Relaxed point defects in AcPt4In (F-43m)

Each is one defect in a periodic cell, named by the atoms that it adds and removes. Nearby atoms may have rearranged, and its site needn't be the most stable one. Unless it was free, the lattice is the bulk crystal's, which may come from another functional.

One interstitial H atom (Ac2HIn2Pt8), relaxed in r2SCAN with the lattice free:
13
Lattice="-3.9175 0.0317 3.9528 0.0633 -7.8002 0 -0.1266 15.6004 7.9055" pbc="T T T"
Pt -0.8 0.939 2.883
H -1.916 2.017 3.663
Ac -3.709 0.063 3.923
Ac -0.123 3.972 3.923
Pt -2.916 -2.844 4.956
Pt -0.916 6.879 4.956
In -1.916 2.017 6.247
Pt -1.001 4.948 6.927
Pt -2.895 6.887 6.927
Pt -2.904 8.821 8.844
Pt -1.055 10.814 8.844
In -2.011 13.718 9.65
Pt -3.095 10.896 10.789
